Relaxed crystal structures

In2GeS5 (P63/mmc), relaxed in r2SCAN+rVV10:
{"group": "P6_3/mmc", "cell": {"a": 3.644, "c": 32.837}, "sites": [["In", "4e", 0, 0, 0.1945], ["Ge", "2a", 0, 0, 0], ["S", "2c", "1/3", "2/3", 0.25], ["S", "4f", "1/3", "2/3", 0.5402], ["S", "4f", "1/3", "2/3", 0.6546]]}

In2GeS5 (Imm2), relaxed in r2SCAN+rVV10:
{"group": "Imm2", "cell": {"a": 3.662, "b": 18.179, "c": 5.408}, "sites": [["Ge", "2a", 0, 0, 0.25], ["S", "2b", 0, 0.5, 0.9983], ["S", "4d", 0, 0.0947, -0.0113], ["S", "4d", 0, 0.2919, 0.0504], ["In", "4d", 0, 0.3073, 0.5751]]}

In2GeS5 (P-1), relaxed in r2SCAN+rVV10:
{"group": "P-1", "cell": {"a": 9.59, "b": 10.39, "c": 7.533, "alpha": 90.1, "beta": 100.93, "gamma": 105.42}, "sites": [["In", "2i", 0.3255, 0.7015, 0.4587], ["In", "2i", 0.3119, 0.7073, 0.9538], ["In", "2i", 0.1096, 0.3857, 0.6478], ["In", "2i", 0.1112, 0.9256, 0.174], ["Ge", "2i", 0.2979, 0.0683, 0.7085], ["Ge", "2i", 0.2905, 0.3284, 0.1881], ["S", "2i", 0.0815, 0.1615, 0.1484], ["S", "2i", 0.1215, 0.6802, 0.1753], ["S", "2i", 0.3061, 0.4529, 0.9494], ["S", "2i", 0.3076, 0.9571, 0.96], ["S", "2i", 0.0916, 0.1369, 0.6302], ["S", "2i", 0.119, 0.6334, 0.6498], ["S", "2i", 0.3084, 0.4439, 0.4436], ["S", "2i", 0.3134, 0.9558, 0.4675], ["S", "2i", 0.4838, 0.2398, 0.2414], ["S", "2i", 0.4855, 0.2549, 0.7538]]}

In2GeS5 (Imm2), relaxed in r2SCAN+rVV10:
{"group": "Imm2", "cell": {"a": 3.705, "b": 18.887, "c": 5.595}, "sites": [["Ge", "2a", 0, 0, 0.217], ["S", "2b", 0, 0.5, 0.9629], ["S", "4d", 0, 0.0907, -0.0317], ["S", "4d", 0, 0.3072, 0.0361], ["In", "4d", 0, 0.1892, 0.2402]]}

In2GeS5 (Pmmn), relaxed in r2SCAN+rVV10:
{"group": "Pmmn", "origin": 1, "cell": {"a": 3.667, "b": 18.24, "c": 5.368}, "sites": [["Ge", "2a", 0, 0, 0.4501], ["S", "2b", 0, 0.5, 0.3003], ["S", "4e", 0, 0.0943, 0.1866], ["S", "4e", 0, 0.2913, 0.2477], ["In", "4e", 0, 0.3079, 0.7312]]}

In2GeS5 (C2/m), relaxed in r2SCAN+rVV10:
{"group": "C2/m", "cell": {"a": 6.495, "b": 18.13, "c": 7.585, "beta": 125.73}, "sites": [["Ge", "4i", 0.2764, 0, 0.1383], ["S", "4i", 0, 0, 0.7774], ["S", "8j", 0.553, 0.0932, 0.2768], ["S", "8j", 0.0014, 0.2099, 0.2485], ["In", "4g", 0, 0.3091, 0], ["In", "4h", 0, 0.3083, 0.5]]}

In2GeS5 (Fddd), relaxed in r2SCAN+rVV10:
{"group": "Fddd", "origin": 1, "cell": {"a": 7.583, "b": 36.254, "c": 10.548}, "sites": [["Ge", "16g", 0, 0, 0.1382], ["S", "16e", 0.2227, 0, 0], ["S", "32h", -0.0003, 0.0466, 0.2765], ["S", "32h", 0.2478, 0.1049, -0.0007], ["In", "16f", 0, 0.1545, 0], ["In", "16f", 0, 0.6542, 0]]}

In2GeS5 (C2/m), relaxed in r2SCAN:
{"group": "C2/m", "cell": {"a": 6.536, "b": 18.255, "c": 7.647, "beta": 125.8}, "sites": [["Ge", "4i", 0.2754, 0, 0.1377], ["S", "4i", -0.0001, 0, 0.7794], ["S", "8j", 0.5473, 0.0936, 0.2738], ["S", "8j", 0.0013, 0.2112, 0.249], ["In", "4g", 0, 0.309, 0], ["In", "4h", 0, 0.3085, 0.5]]}

In2GeS5 (C2/m), relaxed in r2SCAN:
{"group": "C2/m", "cell": {"a": 13.495, "b": 7.799, "c": 15.122, "beta": 99.92}, "sites": [["In", "4i", 0.1325, 0, 0.3076], ["In", "4i", 0.3496, 0, 0.5811], ["In", "8j", 0.1238, 0.2566, 0.694], ["Ge", "4i", 0.0799, 0, 0.9452], ["Ge", "4i", 0.2609, 0, 0.1363], ["S", "4g", 0, 0.2156, 0], ["S", "4i", 0.058, 0, 0.7959], ["S", "4i", 0.1744, 0, 0.6038], ["S", "4i", 0.2459, 0, 0.9878], ["S", "4i", 0.3148, 0, 0.4052], ["S", "4i", 0.4236, 0, 0.1945], ["S", "8j", 0.0554, 0.2314, 0.3961], ["S", "8j", 0.1991, 0.2253, 0.1993]]}
